Relaxed structures from a DFT study of an O vacancy near the interface of amorphous HfO2 on amorphous InGaZnO4

They can include metastable forms and reference structures, such as a clean host or a free molecule. Learned potentials proposed many of the starting structures, and made any amorphous part.

A reaction's end (Ga20H2Hf40In20O159Zn20, charge +2), relaxed in r2SCAN:
261
Lattice="11 0 0 0 11 0 0 0 26.3517" pbc="T T T"
O 7.87 1.026 0.07
O 6.08 8.4 0.158
In 1.742 9.329 0.203
O 5.211 0.085 0.465
O 4.41 5.721 0.459
In 9.637 1.988 0.74
Ga 0.878 4.304 0.726
O 3.446 8.273 0.676
Zn 5.002 1.991 0.89
O 10.375 5.55 0.952
O 0.249 7.912 1.106
H 7.096 2.977 1.282
O 7.714 9.82 1.573
O 7.247 5.44 1.74
Zn 6.993 7.545 1.672
In 9.739 9.416 1.823
In 4.837 9.583 1.802
In 1.815 1.07 1.916
O 0.727 10.283 1.858
O 6.586 2.639 2.036
O 0.538 2.856 2.027
O 1.86 5.307 2.034
Zn 7.292 0.659 2.051
O 3.597 2.16 2.215
In 3.674 6.621 2.206
Ga 9.037 5.564 2.332
O 8.809 7.468 2.382
Ga 0.699 6.749 2.477
O 9.141 1.262 2.742
O 5.367 7.807 2.83
O 3.206 10.463 2.825
Zn 3.068 3.825 2.93
H 9.054 3.966 2.963
Zn 6.28 4.348 3.072
O 2.009 7.827 3.128
O 5.894 0.042 3.363
O 4.544 4.95 3.512
Ga 1.652 9.616 3.574
Zn 4.171 0.925 3.741
O 10.514 5.936 3.685
In 0.247 3.929 3.873
O 10.298 9.334 3.916
O 1.216 0.668 4.085
Zn 8.372 2.503 4.125
In 10.211 0.358 4.601
O 2.108 3.954 4.629
O 7.645 6.061 4.562
In 9.097 7.676 4.589
In 5.758 7.274 4.826
Ga 6.84 10.472 4.819
O 6.799 3.351 4.895
O 3.655 6.858 4.985
O 7.274 8.741 4.964
O 10.169 2.759 5.184
O 8.213 0.707 5.275
O 3.737 1.732 5.404
O 2.083 9.476 5.419
In 3.668 4.871 5.634
Ga 7.266 4.853 5.907
In 2.017 0.642 6.116
Zn 5.4 2.168 6.101
Ga 2.99 8.057 6.161
O 5.971 0.129 6.317
O 5.643 5.622 6.347
O 9.905 7.566 6.508
O 10.977 10.771 6.505
O 4.78 8.483 6.713
Zn 0.383 8.829 6.846
Ga 10.619 3.111 6.984
Ga 7.737 0.981 7.137
O 0.085 4.828 7.407
O 8.362 4.894 7.377
O 1.816 7.476 7.425
Ga 4.888 10.161 7.475
O 0.998 1.971 7.594
O 6.501 2.326 7.637
O 3.264 4.525 7.626
Ga 9.754 6.139 7.619
O 3.14 10.709 7.703
O 9.201 2.186 7.771
Zn 5.559 6.981 7.777
O 8.481 10.594 8.074
Zn 1.734 5.656 8.161
In 10.409 0.423 8.469
O 7.223 7.267 8.692
In 7.795 3.498 8.943
O 0.587 9.562 8.85
O 5.78 10.454 9.018
Zn 2.019 2.3 9.172
Ga 4.194 4.542 9.311
O 4.516 6.451 9.288
O 10.275 6.702 9.346
In 7.565 9.197 9.275
Ga 2.38 10.003 9.274
Zn 5.484 1.397 9.47
O 3.94 2.673 9.544
O 6.099 4.48 10.029
O 3.66 8.918 9.999
O 2.398 5.417 10.131
Ga 10.896 8.369 10.11
O 7.175 1.956 10.25
O 2.137 0.485 10.276
O 10.093 0.958 10.426
O 9.044 3.985 10.566
In 6.339 6.6 10.584
Ga 3.162 7.159 10.575
O 9.265 9.058 10.62
Ga 9.64 5.71 10.794
O 1.349 2.773 10.949
O 1.407 7.93 11.081
O 6.474 8.778 11.082
Ga 4.912 9.842 11.139
O 5.051 0.668 11.32
In 8.305 0.647 11.362
Zn 0.648 0.609 11.579
In 3.378 1.839 11.585
O 8.19 6.447 11.628
Zn 6.744 3.327 11.712
Ga 1.708 4.42 11.663
O 0 5.218 11.919
O 4.551 6.751 11.9
O 3.514 3.923 12.117
In 9.859 3.225 12.437
In 8.588 8.451 12.579
O 0.261 9.937 12.556
O 4.215 9.4 12.798
O 7.922 2.167 12.871
Ga 4.468 5.224 12.898
Ga 1.057 8.323 12.978
O 8.039 10.5 13.022
O 10.77 1.552 13.197
O 6.194 4.529 13.15
O 2.622 0.991 13.318
O 2.012 6.678 13.44
O 10.39 7.479 13.37
Zn 5.511 8.238 13.496
O 1.188 3.909 13.588
Zn 7.765 5.786 13.729
O 7.213 7.615 13.848
O 9.385 4.588 13.986
Zn 10.282 10.711 13.963
Hf 0.217 5.714 14.133
Zn 3.271 10.312 14.165
Hf 1.424 2.114 14.464
Hf 7.416 0.953 14.617
O 4.253 5.494 14.725
O 1.844 8.843 14.739
O 5.653 2.241 15.049
Hf 2.987 7.114 15.263
O 4.705 8.197 15.322
Hf 5.674 4.217 15.393
O 8.966 10.865 15.384
O 0.664 0.297 15.521
O 8.427 2.341 15.716
O 7.341 5.196 15.693
O 6.09 10.816 15.72
O 2.877 2.599 15.84
O 1.64 5.641 15.823
O 0.086 2.776 15.926
O 10.191 6.001 15.916
O 3.349 10.714 16.067
Hf 9.188 4.249 16.195
Hf 4.524 1.248 16.508
Hf 9.996 1.139 16.572
Hf 1.3 9.712 16.708
Hf 5.836 9.025 16.765
O 7.516 8.042 16.919
O 2.401 7.83 17.133
O 10.805 8.241 17.132
O 5.378 4.247 17.328
Hf 0.602 6.39 17.441
Hf 1.76 3.325 17.473
O 10.885 4.317 17.646
O 10.459 10.583 17.835
O 5.087 7.381 17.902
O 5.846 1.441 18.03
O 8.309 4.597 17.971
Hf 6.744 6.085 18.128
Hf 9.039 8.736 18.127
O 9.332 1.98 18.302
O 3.466 2.25 18.256
O 2.239 10.223 18.353
O 2.118 5.112 18.546
O 5.098 9.894 18.526
O 7.959 10.387 18.577
O 1.025 1.943 18.651
Hf 3.544 8.463 18.989
Hf 5.21 3.189 19.132
O 8.117 7.156 19.18
Hf 9.817 3.791 19.301
O 10.594 6.076 19.325
Hf 9.637 0.428 19.632
Hf 6.298 0.222 19.735
Hf 2.554 0.813 19.654
O 5.838 5.263 19.689
O 1.669 7.726 19.679
O 9.983 8.826 19.98
O 6.836 2.469 20.147
O 4.551 1.243 20.366
Hf 1.396 5.719 20.365
O 0.47 0.143 20.612
O 8.641 4.782 20.572
O 2.975 9.887 20.611
O 0.442 3.983 20.712
O 4.268 7.568 20.651
O 9.637 2.213 20.782
O 4.15 3.804 20.776
O 8.1 0.142 20.941
Hf 9.272 6.712 20.887
Hf 0.805 9.082 21.011
O 2.264 1.947 21.368
O 5.975 9.889 21.445
Hf 4.69 5.684 21.56
Hf 7.547 3.486 21.704
Hf 0.371 2.195 21.831
O 0.18 6.981 21.756
O 7.878 7.805 21.852
O 2.568 5.893 21.982
Hf 4.174 9.179 22.223
Hf 4.113 2.304 22.284
O 6.524 5.157 22.277
Hf 7.865 9.755 22.398
O 2.076 8.65 22.604
O 10.054 9.489 22.558
O 4.03 0.183 22.821
O 6.147 2.374 22.853
O 8.979 5.649 22.904
O 5.095 7.353 23.088
O 4.158 4.253 23.214
O 8.659 2.886 23.307
O 0.599 0.769 23.437
Hf 1.55 6.915 23.427
O 0.387 3.351 23.496
Hf 7.246 6.691 23.52
O 8.522 0.053 24.045
O 7.245 8.71 24.139
O 3.218 2.07 24.25
Hf 9.689 4.376 24.333
Hf 10.41 10.35 24.317
O 3.951 9.238 24.52
O 6.131 0.251 24.553
Hf 7.226 2.001 24.584
O 0.126 5.957 24.623
O 2.981 6.319 24.713
Hf 4.131 0.209 24.825
Hf 1.237 2.038 24.946
O 5.891 5.802 24.884
O 0.621 8.585 24.885
Hf 4.029 4.357 25.17
O 8.486 6.3 25.306
Hf 4.597 7.412 25.313
O 5.521 2.959 25.649
O 8.234 3.561 25.704
Hf 7.299 9.99 25.782
O 10.863 0.725 25.918
O 10.775 3.308 25.9
Hf 10.183 7.219 25.85
O 9.315 9.182 25.91
O 2.421 0.385 26.146
O 2.293 3.64 26.054
Zn 7.034 5.036 26.218

A reaction's end (Ga20H2Hf40In20O159Zn20, charge +2), relaxed in HSE06:
261
Lattice="11 0 0 0 11 0 0 0 26.3517" pbc="T T T"
O 7.878 1.037 0.065
O 6.083 8.413 0.157
In 1.737 9.329 0.209
O 4.403 5.738 0.448
O 5.204 0.093 0.472
In 9.648 1.96 0.741
Ga 0.879 4.29 0.726
O 3.445 8.288 0.667
Zn 5.004 1.996 0.9
O 10.385 5.547 0.937
O 0.243 7.908 1.109
H 7.102 2.976 1.294
O 7.748 9.825 1.55
O 7.258 5.439 1.736
Zn 6.993 7.54 1.67
In 9.747 9.39 1.828
In 4.837 9.582 1.784
In 1.821 1.058 1.926
O 0.735 10.271 1.869
Zn 7.304 0.654 2.049
O 6.588 2.64 2.04
O 0.567 2.85 2.035
O 1.871 5.309 2.013
O 3.588 2.156 2.222
In 3.678 6.627 2.188
Ga 9.051 5.561 2.314
O 8.81 7.458 2.39
Ga 0.708 6.736 2.468
O 9.151 1.268 2.74
O 5.361 7.814 2.82
O 3.219 10.457 2.816
Zn 3.074 3.833 2.923
H 9.069 3.96 2.944
Zn 6.291 4.353 3.079
O 2.018 7.819 3.107
O 5.911 0.032 3.363
O 4.547 4.965 3.502
Ga 1.684 9.607 3.561
Zn 4.184 0.917 3.736
O 10.528 5.914 3.663
In 0.257 3.92 3.873
O 10.254 9.325 3.914
O 1.212 0.647 4.088
Zn 8.387 2.493 4.148
In 10.216 0.331 4.598
O 2.115 3.971 4.622
O 7.636 6.06 4.569
In 9.076 7.668 4.588
In 5.754 7.27 4.81
Ga 6.848 10.463 4.821
O 6.809 3.351 4.906
O 3.662 6.875 4.981
O 7.259 8.729 4.957
O 10.184 2.76 5.182
O 8.227 0.688 5.28
O 3.742 1.687 5.414
O 2.083 9.467 5.402
In 3.655 4.904 5.621
Ga 7.256 4.856 5.915
In 2.017 0.618 6.112
Zn 5.407 2.152 6.104
Ga 2.994 8.066 6.16
O 5.983 0.117 6.317
O 5.636 5.632 6.331
O 9.901 7.526 6.492
O 10.977 10.749 6.501
O 4.774 8.485 6.713
Zn 0.372 8.801 6.839
Ga 10.626 3.084 6.984
Ga 7.741 0.965 7.142
O 0.079 4.8 7.415
O 8.346 4.886 7.39
O 1.812 7.456 7.396
Ga 4.889 10.159 7.471
O 1 1.944 7.584
O 6.513 2.307 7.642
O 3.281 4.533 7.607
Ga 9.754 6.11 7.615
O 3.133 10.678 7.693
O 9.206 2.171 7.774
Zn 5.544 6.981 7.776
O 8.476 10.578 8.079
Zn 1.738 5.64 8.15
In 10.401 0.392 8.456
O 7.194 7.285 8.702
O 0.585 9.536 8.847
In 7.793 3.477 8.949
O 5.779 10.448 9.009
Zn 2.026 2.271 9.165
Ga 4.195 4.54 9.301
O 4.506 6.442 9.289
O 10.252 6.673 9.347
In 7.555 9.198 9.288
Ga 2.374 9.991 9.271
Zn 5.484 1.387 9.486
O 3.94 2.679 9.541
O 6.102 4.484 10.016
O 3.641 8.911 10.016
O 2.394 5.407 10.129
Ga 10.889 8.34 10.099
O 2.133 0.476 10.262
O 7.173 1.95 10.265
O 10.09 0.916 10.404
O 9.006 3.969 10.605
In 6.327 6.605 10.576
Ga 3.156 7.145 10.579
O 9.262 9.023 10.612
Ga 9.616 5.693 10.803
O 1.361 2.76 10.943
O 1.394 7.912 11.077
O 6.461 8.78 11.079
Ga 4.897 9.832 11.148
O 5.013 0.657 11.31
In 8.327 0.681 11.379
Zn 0.643 0.606 11.569
In 3.365 1.844 11.579
O 8.169 6.443 11.622
Zn 6.771 3.358 11.71
Ga 1.697 4.407 11.653
O 10.987 5.2 11.914
O 4.544 6.733 11.891
O 3.495 3.917 12.134
In 9.853 3.243 12.481
In 8.588 8.453 12.563
O 0.27 9.937 12.561
O 4.223 9.4 12.812
O 7.927 2.176 12.885
Ga 4.459 5.217 12.899
Ga 1.044 8.319 12.971
O 8.062 10.509 13.01
O 10.767 1.562 13.189
O 6.183 4.532 13.162
O 2.615 1.003 13.312
O 2.001 6.687 13.443
O 10.382 7.477 13.357
Zn 5.524 8.258 13.521
O 1.166 3.909 13.591
Zn 7.751 5.803 13.743
O 7.231 7.639 13.842
O 9.38 4.604 13.998
Zn 10.286 10.72 13.962
Hf 0.217 5.721 14.132
Zn 3.252 10.32 14.158
Hf 1.42 2.114 14.466
Hf 7.42 0.958 14.628
O 4.248 5.498 14.723
O 1.838 8.842 14.743
O 5.656 2.246 15.072
Hf 2.983 7.123 15.261
O 4.71 8.19 15.338
Hf 5.667 4.223 15.401
O 8.963 10.876 15.385
O 0.658 0.296 15.521
O 8.438 2.344 15.72
O 7.336 5.192 15.697
O 6.088 10.819 15.723
O 2.871 2.597 15.843
O 1.637 5.658 15.817
O 0.095 2.768 15.935
O 10.196 5.999 15.919
O 3.343 10.722 16.065
Hf 9.182 4.257 16.199
Hf 4.523 1.244 16.517
Hf 9.998 1.139 16.577
Hf 1.306 9.71 16.71
Hf 5.839 9.024 16.777
O 7.517 8.045 16.936
O 2.404 7.834 17.133
O 10.81 8.238 17.141
O 5.383 4.255 17.337
Hf 0.603 6.385 17.44
Hf 1.756 3.316 17.477
O 10.882 4.314 17.646
O 10.456 10.579 17.834
O 5.097 7.387 17.915
O 5.843 1.44 18.04
O 8.311 4.599 17.974
Hf 6.743 6.083 18.147
Hf 9.045 8.734 18.134
O 9.339 1.972 18.308
O 3.468 2.249 18.255
O 2.244 10.217 18.357
O 2.107 5.11 18.542
O 5.097 9.896 18.526
O 7.963 10.383 18.589
O 1.034 1.936 18.656
Hf 3.544 8.464 18.997
Hf 5.21 3.184 19.137
O 8.126 7.154 19.188
Hf 9.82 3.782 19.303
O 10.596 6.071 19.329
Hf 9.641 0.417 19.637
Hf 6.301 0.221 19.742
Hf 2.555 0.808 19.657
O 5.837 5.257 19.699
O 1.674 7.719 19.681
O 9.988 8.837 19.982
O 6.83 2.465 20.159
O 4.548 1.241 20.366
Hf 1.39 5.716 20.363
O 0.478 0.139 20.614
O 8.645 4.77 20.573
O 2.977 9.881 20.612
O 0.44 3.978 20.712
O 4.265 7.566 20.658
O 9.651 2.201 20.779
O 4.159 3.799 20.783
O 8.103 0.139 20.945
Hf 9.274 6.699 20.888
Hf 0.808 9.077 21.011
O 2.267 1.943 21.369
O 5.984 9.884 21.444
Hf 4.684 5.681 21.568
Hf 7.536 3.494 21.712
Hf 0.375 2.188 21.831
O 0.184 6.977 21.75
O 7.894 7.799 21.86
O 2.564 5.885 21.978
Hf 4.182 9.176 22.221
Hf 4.113 2.297 22.286
O 6.519 5.163 22.282
Hf 7.875 9.749 22.397
O 2.078 8.644 22.601
O 10.063 9.483 22.562
O 4.044 0.181 22.824
O 6.142 2.383 22.861
O 8.972 5.635 22.902
O 5.098 7.353 23.087
O 4.151 4.248 23.216
O 8.645 2.886 23.308
O 0.593 0.768 23.441
Hf 1.555 6.912 23.42
O 0.376 3.336 23.503
Hf 7.248 6.691 23.519
O 8.524 0.03 24.051
O 7.242 8.709 24.135
O 3.211 2.051 24.249
Hf 9.687 4.369 24.333
Hf 10.414 10.341 24.318
O 3.962 9.238 24.507
O 6.134 0.264 24.569
Hf 7.209 2.02 24.595
O 0.128 5.955 24.609
O 2.989 6.326 24.705
Hf 4.133 0.205 24.826
Hf 1.236 2.03 24.946
O 5.893 5.814 24.886
O 0.634 8.584 24.894
Hf 4.022 4.375 25.167
O 8.498 6.303 25.297
Hf 4.603 7.423 25.309
O 5.511 2.977 25.657
O 8.229 3.569 25.691
Hf 10.194 7.214 25.842
Hf 7.319 9.995 25.771
O 10.87 0.711 25.921
O 10.766 3.289 25.913
O 9.327 9.169 25.898
O 2.286 3.645 26.037
O 2.42 0.372 26.152
Zn 7.04 5.038 26.213

A reaction's end (Ga20H2Hf40In20O159Zn20, charge +2), relaxed in HSE06 under constraints:
261
Lattice="11 0 0 0 11 0 0 0 26.3517" pbc="T T T"
O 7.992 1.078 0.019
O 6.055 8.481 0.137
In 1.712 9.384 0.203
O 4.36 5.797 0.461
O 5.275 0.197 0.559
Ga 0.805 4.254 0.705
O 3.408 8.341 0.692
In 9.784 1.75 0.826
O 10.338 5.536 0.796
Zn 5.22 2.124 1.08
O 0.161 7.898 1.131
O 7.756 9.855 1.504
Zn 6.899 7.493 1.585
O 7.258 5.405 1.677
In 4.83 9.623 1.791
In 9.73 9.416 1.861
O 0.732 10.277 1.889
Zn 7.246 0.652 1.977
In 1.915 1.037 1.966
O 0.544 2.793 2.023
H 8.374 3.381 2.025
O 1.818 5.28 1.982
H 9.133 3.56 2.105
Ga 9.013 5.734 2.094
In 3.615 6.67 2.182
O 3.644 2.178 2.289
O 6.775 2.556 2.38
Ga 0.657 6.681 2.446
O 8.708 7.529 2.4
O 9.204 1.082 2.788
O 5.33 7.812 2.793
Zn 3.092 3.876 2.901
O 3.198 10.442 2.867
Zn 6.259 4.3 3.053
O 1.93 7.769 3.137
O 5.881 10.932 3.396
O 4.563 5.015 3.497
O 10.372 5.679 3.466
Ga 1.635 9.581 3.577
Zn 4.214 0.911 3.789
In 0.269 3.773 3.896
O 10.244 9.27 3.941
O 1.187 0.667 4.111
Zn 7.98 2.2 4.078
O 7.607 5.971 4.537
In 10.179 0.322 4.608
O 2.117 4.002 4.592
In 8.991 7.644 4.596
In 5.703 7.177 4.758
Ga 6.769 10.37 4.876
O 3.614 6.863 4.983
O 7.185 8.64 5.022
O 6.701 3.291 5.074
O 10.068 2.737 5.158
O 8.158 0.596 5.307
O 2.033 9.441 5.413
O 3.697 1.671 5.454
In 3.642 4.895 5.64
Ga 7.228 4.825 5.939
In 1.978 0.594 6.126
Zn 5.338 2.152 6.187
Ga 2.958 8.049 6.179
O 5.613 5.639 6.337
O 5.926 0.082 6.354
O 9.881 7.467 6.455
O 10.929 10.724 6.502
O 4.714 8.471 6.745
Zn 0.331 8.776 6.822
Ga 10.545 3.056 6.96
Ga 7.675 0.923 7.169
O 0.041 4.764 7.395
O 8.309 4.867 7.418
O 1.76 7.424 7.391
Ga 4.835 10.131 7.517
O 0.936 1.93 7.578
O 3.251 4.512 7.611
Ga 9.725 6.079 7.617
O 6.444 2.235 7.738
O 3.082 10.664 7.713
O 9.141 2.14 7.769
Zn 5.526 6.987 7.779
Zn 1.696 5.611 8.148
O 8.439 10.545 8.093
In 10.361 0.373 8.455
O 7.176 7.264 8.713
O 0.545 9.518 8.842
In 7.761 3.451 8.973
O 5.745 10.415 9.046
Zn 1.979 2.265 9.154
Ga 4.163 4.529 9.313
O 4.485 6.427 9.289
O 10.231 6.655 9.338
In 7.53 9.172 9.313
Ga 2.326 9.975 9.288
Zn 5.463 1.381 9.495
O 3.895 2.669 9.538
O 6.073 4.465 10.029
O 3.612 8.9 10.012
O 2.366 5.399 10.121
Ga 10.864 8.32 10.097
O 2.094 0.471 10.261
O 7.146 1.943 10.31
O 10.059 0.905 10.403
O 9.009 3.953 10.597
In 6.306 6.58 10.583
Ga 3.138 7.134 10.575
O 9.243 9.002 10.626
Ga 9.598 5.681 10.801
O 1.327 2.758 10.939
O 1.375 7.907 11.07
O 6.436 8.754 11.095
Ga 4.879 9.824 11.134
O 4.982 0.651 11.31
In 8.308 0.666 11.395
Zn 0.614 0.612 11.567
In 3.336 1.839 11.564
Ga 1.679 4.403 11.649
O 8.153 6.426 11.628
Zn 6.732 3.332 11.736
O 10.975 5.205 11.913
O 4.523 6.721 11.89
O 3.482 3.915 12.118
In 9.841 3.237 12.479
In 8.581 8.444 12.578
O 0.26 9.937 12.554
O 4.207 9.392 12.805
O 7.923 2.17 12.9
Ga 4.436 5.21 12.905
Ga 1.042 8.323 12.966
O 8.024 10.495 13.017
O 10.768 1.566 13.195
O 6.162 4.523 13.169
O 2.617 1.01 13.312
O 1.999 6.696 13.436
O 10.379 7.482 13.36
Zn 5.521 8.259 13.507
O 1.172 3.917 13.586
Zn 7.743 5.791 13.734
O 7.22 7.628 13.849
O 9.382 4.604 13.995
Zn 10.309 10.715 13.973
Hf 0.218 5.726 14.126
Zn 3.255 10.329 14.152
Hf 1.431 2.125 14.466
Hf 7.421 0.956 14.63
O 4.243 5.504 14.727
O 1.841 8.854 14.736
O 5.658 2.253 15.092
Hf 2.986 7.142 15.256
O 4.721 8.197 15.338
Hf 5.663 4.231 15.41
O 8.969 10.869 15.374
O 0.675 0.306 15.506
O 8.447 2.345 15.705
O 7.341 5.186 15.687
O 6.091 10.827 15.736
O 2.885 2.601 15.848
O 1.646 5.671 15.807
O 0.106 2.778 15.934
O 10.2 6.002 15.913
O 3.345 10.732 16.062
Hf 9.188 4.258 16.192
Hf 4.535 1.245 16.534
Hf 10.006 1.144 16.552
Hf 1.333 9.732 16.714
Hf 5.857 9.026 16.773
O 7.529 8.029 16.929
O 2.418 7.853 17.131
O 10.825 8.251 17.121
O 5.399 4.295 17.352
Hf 0.611 6.4 17.423
Hf 1.776 3.33 17.48
O 10.902 4.326 17.643
O 10.5 10.594 17.806
O 5.115 7.413 17.93
O 5.879 1.478 18.048
O 8.324 4.606 17.967
Hf 6.763 6.098 18.143
Hf 9.062 8.743 18.114
O 9.35 1.971 18.273
O 3.495 2.265 18.262
O 2.271 10.245 18.367
O 2.126 5.125 18.536
O 5.119 9.933 18.512
O 7.983 10.39 18.549
O 1.058 1.974 18.684
Hf 3.575 8.497 19.008
Hf 5.238 3.215 19.151
O 8.151 7.175 19.186
Hf 9.845 3.764 19.283
O 10.624 6.117 19.311
Hf 9.696 0.409 19.613
Hf 6.335 0.252 19.719
Hf 2.585 0.835 19.679
O 5.865 5.291 19.712
O 1.711 7.75 19.688
O 10.01 8.906 19.956
O 6.863 2.527 20.181
Hf 1.405 5.739 20.345
O 4.59 1.276 20.381
O 8.68 4.784 20.541
O 0.535 0.153 20.61
O 3.022 9.922 20.624
O 9.741 2.179 20.699
O 0.442 4.019 20.73
O 4.297 7.606 20.67
O 4.194 3.83 20.799
O 8.134 0.152 20.905
Hf 9.289 6.701 20.876
Hf 0.833 9.102 20.997
O 2.304 1.976 21.399
O 6.008 9.915 21.439
Hf 4.697 5.725 21.572
Hf 7.554 3.582 21.722
O 0.194 7.001 21.735
Hf 0.399 2.22 21.833
O 7.92 7.8 21.862
O 2.582 5.908 21.962
Hf 4.203 9.234 22.248
Hf 4.157 2.336 22.309
O 6.515 5.22 22.303
Hf 7.896 9.747 22.343
O 10.097 9.483 22.532
O 2.102 8.678 22.595
O 4.097 0.241 22.87
O 6.217 2.438 22.909
O 8.95 5.606 22.878
O 8.841 2.82 23.128
O 5.082 7.411 23.114
O 4.166 4.272 23.233
O 0.631 0.786 23.429
Hf 1.574 6.935 23.392
O 0.478 3.358 23.52
Hf 7.254 6.723 23.57
O 8.569 0.102 23.976
O 7.257 8.781 24.102
O 3.276 2.107 24.312
Hf 9.737 4.37 24.259
Hf 10.452 10.346 24.273
Hf 7.457 1.944 24.461
O 0.134 5.979 24.547
O 3.974 9.309 24.543
O 6.182 0.324 24.619
O 2.969 6.353 24.71
Hf 4.196 0.269 24.889
Hf 1.27 2.029 24.948
O 5.892 5.897 24.924
O 0.669 8.616 24.876
Hf 3.959 4.398 25.183
O 8.497 6.468 25.266
Hf 4.58 7.457 25.31
O 8.153 3.678 25.356
Hf 10.206 7.265 25.766
O 9.358 9.236 25.849
Hf 7.352 10.013 25.759
O 10.976 0.622 25.903
O 5.474 3.19 25.874
O 10.695 3.194 25.917
O 2.221 3.668 26.031
O 2.484 0.404 26.211
Zn 6.802 4.758 26.219
